Relaxed structures: Pm-3m PbTiO3(110) on Cmc21 Sr2Nb2O7(010)

1 cell of PbTiO3(110) on 1 of Sr2Nb2O7(010), with [001] along [100]; the film is strained by +2.8% and +0.8% in the plane and −1.1% along its normal. The learned potential PET-MAD placed the film on the substrate, for up to three pairs of terminations. DFT then relaxed up to 6 Å on each side of the interface, with the rest of the substrate held and the rest of the film rigid, and the same atoms of each slab alone.

The interface (8 Nb, 49 O, 7 Pb, 8 Sr and 7 Ti atoms), relaxed in r2SCAN+rVV10:
79
Lattice="3.9609 0 0 0 5.7132 0 0 0 60.48" pbc="T T F"
O 0.002 1.044 7.283
O 0.003 3.892 7.661
Sr 1.982 2.408 7.972
Nb 0.004 5.456 8.555
O 1.982 5.666 8.936
O 0.002 1.749 9.963
O 0.002 4.607 10.508
Nb 0.012 2.877 11.419
Sr 1.985 0.021 11.571
O 1.982 2.993 11.653
O 0 1.424 12.76
O 0 4.28 13.176
O 1.98 0.142 14.271
Sr 1.98 2.875 14.345
Nb 0 0.006 14.522
O 0 1.74 15.44
O 0 4.558 15.942
O 1.98 2.883 16.995
Nb 0 2.689 17.297
O 0 1.18 18.309
Sr 1.98 5.352 18.465
O 0 3.9 18.711
O 1.98 1.043 20.551
Sr 0 2.495 20.797
O 1.98 4.036 20.953
Nb 1.98 5.546 21.965
O 0 0.026 22.267
O 1.98 1.701 23.32
O 1.98 4.597 23.822
Nb 1.98 2.863 24.74
Sr 0 0.018 24.917
O 0 2.998 24.991
O 1.98 1.424 26.086
O 1.98 4.28 26.502
O 3.961 0.138 27.602
Sr 3.958 2.872 27.677
Nb 1.977 0.009 27.844
O 1.98 1.745 28.752
O 1.98 4.58 29.283
O 3.96 2.839 30.317
Nb 1.979 2.627 30.652
Sr 3.958 5.317 31.493
O 1.979 1.097 31.582
O 1.979 3.884 32.014
O 0.008 4.992 33.894
Pb 1.953 3.793 34.454
O 1.99 0.31 35.337
Ti 3.898 0.307 35.514
O 0.01 1.94 36.485
O 0.016 4.723 36.732
Ti 3.881 3.045 37.953
O 2.008 3.306 38.087
Pb 1.928 0.048 38.16
O 0.008 1.796 39.369
O 0.013 4.69 39.407
O 1.972 0.319 40.774
Ti 3.952 0.319 40.774
Pb 1.972 3.175 40.774
O 3.952 1.747 42.149
O 3.952 4.604 42.149
Pb 1.972 0.319 43.523
O 1.972 3.175 43.523
Ti 3.952 3.175 43.523
O 3.952 1.747 44.897
O 3.952 4.604 44.897
O 1.972 0.319 46.272
Ti 3.952 0.319 46.272
Pb 1.972 3.175 46.272
O 3.952 1.747 47.646
O 3.952 4.604 47.646
O 1.953 3.216 48.948
Pb 2.025 5.688 48.866
Ti 0.101 2.987 49.103
O 3.947 4.632 50.32
O 0.004 1.853 50.551
Ti 0.02 0.238 51.523
O 1.982 0.204 51.696
Pb 1.995 3.935 52.821
O 0.005 5.065 53.211

The strained slab of Pm-3m PbTiO3(110) alone (21 O, 7 Pb and 7 Ti atoms), relaxed in r2SCAN+rVV10:
35
Lattice="3.9609 0 0 0 5.7132 0 0 0 33.6" pbc="T T F"
O 3.958 4.963 7.223
Pb 1.957 3.834 7.797
O 1.98 0.281 8.664
Ti 3.933 0.296 8.783
O 0.001 1.989 9.7
O 0.013 4.739 10.041
Ti 3.886 3.035 11.212
O 2.006 3.291 11.345
Pb 1.943 0.042 11.449
O 0.008 1.768 12.62
O 0.013 4.66 12.7
O 1.975 0.308 14.047
Ti 3.955 0.308 14.047
Pb 1.975 3.164 14.047
O 3.955 1.736 15.421
O 3.955 4.593 15.421
Pb 1.975 0.308 16.796
O 1.975 3.164 16.796
Ti 3.955 3.164 16.796
O 3.955 1.736 18.17
O 3.955 4.593 18.17
O 1.975 0.308 19.544
Ti 3.955 0.308 19.544
Pb 1.975 3.164 19.544
O 3.955 1.736 20.919
O 3.955 4.593 20.919
Pb 2.028 5.678 22.139
O 1.956 3.206 22.221
Ti 0.104 2.976 22.376
O 3.95 4.621 23.592
O 0.007 1.842 23.823
Ti 0.023 0.227 24.795
O 1.984 0.194 24.969
Pb 1.997 3.924 26.094
O 0.008 5.055 26.484
